Relaxed point defects in Nb7Ru6B8 (Immm)

Each is one defect in a periodic cell, named by the atoms that it adds and removes. Nearby atoms may have rearranged, and its site needn't be the most stable one. Unless it was free, the lattice is the bulk crystal's, which may come from another functional.

One Nb vacancy (B72Nb62Ru54, net moment 0.6 μB), relaxed in r2SCAN:
188
Lattice="0 -9.3032 0 -9.9038 0 0 14.8557 13.9548 -24.3148" pbc="T T T"
Nb 8.217 7.756 -23.988
Nb 11.59 7.756 -23.988
Nb 8.217 10.85 -23.988
Nb 11.59 10.85 -23.988
Ru 6.314 6.087 -23.075
Ru 13.493 6.087 -23.075
Ru 6.314 12.519 -23.075
Ru 13.493 12.519 -23.075
Ru 6.305 9.303 -22.914
Ru 13.502 9.303 -22.914
Ru 9.904 5.996 -22.689
Ru 9.904 12.61 -22.689
Ru 9.904 9.303 -22.637
Ru 7.976 4.652 -21.357
Ru 11.831 4.652 -21.357
Ru 8.029 7.641 -21.366
Ru 11.779 7.641 -21.366
Ru 8.029 10.966 -21.366
Ru 11.779 10.966 -21.366
Ru 4.952 4.652 -21.208
Ru 4.952 7.613 -21.232
Ru 4.952 10.993 -21.232
Nb 9.904 9.303 -19.869
Nb 9.904 3.118 -19.847
Nb 9.904 6.185 -19.847
Nb 3.299 9.303 -19.775
Nb 6.605 9.303 -19.775
Nb 3.299 3.108 -19.69
Nb 6.605 3.108 -19.69
Nb 3.299 6.195 -19.69
Nb 6.605 6.195 -19.69
B 8.282 7.751 -18.964
B 11.526 7.751 -18.964
B 8.282 10.856 -18.964
B 11.526 10.856 -18.964
B 4.952 4.652 -18.897
B 8.284 4.652 -18.947
B 11.524 4.652 -18.947
B 4.952 7.753 -18.932
B 4.952 10.854 -18.932
B 1.616 9.303 -18.055
B 8.288 9.303 -18.055
B 1.607 3.102 -18.026
B 4.952 3.101 -17.982
B 8.297 3.102 -18.026
B 1.607 6.201 -18.026
B 4.952 6.202 -17.982
B 8.297 6.201 -18.026
B 4.952 9.303 -18.032
Nb 9.904 1.549 -17.109
Nb 3.263 1.551 -17.118
Nb 6.641 1.551 -17.118
Nb 3.259 4.652 -17.089
Nb 6.645 4.652 -17.089
Nb 9.904 4.652 -17.086
Nb 3.263 7.752 -17.118
Nb 6.641 7.752 -17.118
Nb 9.904 7.754 -17.109
B 4.952 9.303 -16.25
B 1.602 0 -16.19
B 8.302 0 -16.19
B 1.607 3.101 -16.163
B 4.952 3.103 -16.209
B 8.297 3.101 -16.163
B 1.607 6.202 -16.163
B 4.952 6.2 -16.209
B 8.297 6.202 -16.163
B 4.952 1.553 -15.316
B 4.952 4.652 -15.282
B 4.952 7.75 -15.316
B 1.621 1.549 -15.25
B 8.283 1.549 -15.25
B 1.619 4.652 -15.225
B 8.284 4.652 -15.225
B 1.621 7.754 -15.25
B 8.283 7.754 -15.25
Nb 3.289 0 -14.55
Nb 6.615 0 -14.55
Nb 3.289 3.102 -14.481
Nb 6.615 3.102 -14.481
Nb 3.289 6.201 -14.481
Nb 6.615 6.201 -14.481
Nb 0 0 -14.349
Nb 0 3.088 -14.32
Nb 0 6.216 -14.32
Ru 4.952 -1.47 -13.06
Ru 4.952 1.47 -13.06
Ru 4.952 4.652 -13.013
Ru -1.872 -1.48 -12.835
Ru 1.872 -1.48 -12.835
Ru -1.872 1.48 -12.835
Ru 1.872 1.48 -12.835
Ru -1.826 4.652 -12.795
Ru 1.826 4.652 -12.795
Ru 0 0 -11.573
Ru 0 2.978 -11.557
Ru 0 6.326 -11.557
Ru 3.567 0 -11.281
Ru 6.337 0 -11.281
Ru 3.554 3.031 -11.33
Ru 6.349 3.031 -11.33
Ru 3.554 6.272 -11.33
Ru 6.349 6.272 -11.33
Nb -1.662 4.652 -9.965
Nb 1.662 4.652 -9.965
Nb -1.672 -1.54 -9.916
Nb 1.672 -1.54 -9.916
Nb -1.672 1.54 -9.916
Nb 1.672 1.54 -9.916
Nb 4.952 4.652 -9.761
Nb 4.952 -1.553 -9.673
Nb 4.952 1.553 -9.673
B 0 -3.095 -9.097
B 0 0 -9.071
B 0 3.095 -9.097
B -3.256 -3.107 -9.015
B 3.256 -3.107 -9.015
B -3.265 0 -8.985
B 3.265 0 -8.985
B -3.256 3.107 -9.015
B 3.256 3.107 -9.015
B 0 -1.551 -8.154
B 0 1.551 -8.154
B 0 4.652 -8.182
B -3.259 -4.652 -8.096
B 3.259 -4.652 -8.096
B -3.247 -1.555 -8.067
B 3.247 -1.555 -8.067
B -3.247 1.555 -8.067
B 3.247 1.555 -8.067
Nb -4.952 -3.118 -7.186
Nb -1.611 -3.1 -7.211
Nb 1.611 -3.1 -7.211
Nb -4.952 0 -7.162
Nb -1.61 0 -7.182
Nb 1.61 0 -7.182
Nb -4.952 3.118 -7.186
Nb -1.611 3.1 -7.211
Nb 1.611 3.1 -7.211
B -3.321 -4.652 -6.279
B 0 -4.652 -6.284
B 3.321 -4.652 -6.279
B -3.265 -1.563 -6.267
B 3.265 -1.563 -6.267
B -3.265 1.563 -6.267
B 3.265 1.563 -6.267
B 0 -1.552 -6.249
B 0 1.552 -6.249
B -6.581 -6.151 -5.363
B -3.323 -6.151 -5.363
B 0 -6.207 -5.353
B -6.581 -3.152 -5.363
B -3.323 -3.152 -5.363
B 0 -3.096 -5.353
B -6.631 0 -5.332
B -3.272 0 -5.332
B 0 0 -5.335
Nb -1.66 -4.652 -4.554
Nb 1.66 -4.652 -4.554
Nb -4.952 -1.583 -4.619
Nb -4.952 1.583 -4.619
Nb -1.682 -1.571 -4.479
Nb 1.682 -1.571 -4.479
Nb -1.682 1.571 -4.479
Nb 1.682 1.571 -4.479
Ru -6.279 -5.972 -3.156
Ru -3.625 -5.972 -3.156
Ru -6.279 -3.331 -3.156
Ru -3.625 -3.331 -3.156
Ru 0 0 -2.967
Ru 0 -6.123 -2.91
Ru 0 -3.18 -2.91
Ru -6.317 0 -2.942
Ru -3.587 0 -2.942
Ru -7.863 -7.48 -1.651
Ru -2.041 -7.48 -1.651
Ru -7.863 -1.824 -1.651
Ru -2.041 -1.824 -1.651
Ru -7.927 -4.652 -1.534
Ru -1.977 -4.652 -1.534
Ru -4.952 -7.529 -1.341
Ru -4.952 -4.652 -1.274
Ru -4.952 -1.774 -1.341
Nb 0 0 -0.507
Nb 0 -6.186 -0.355
Nb 0 -3.117 -0.355
Nb -6.612 0 -0.086
Nb -3.292 0 -0.086
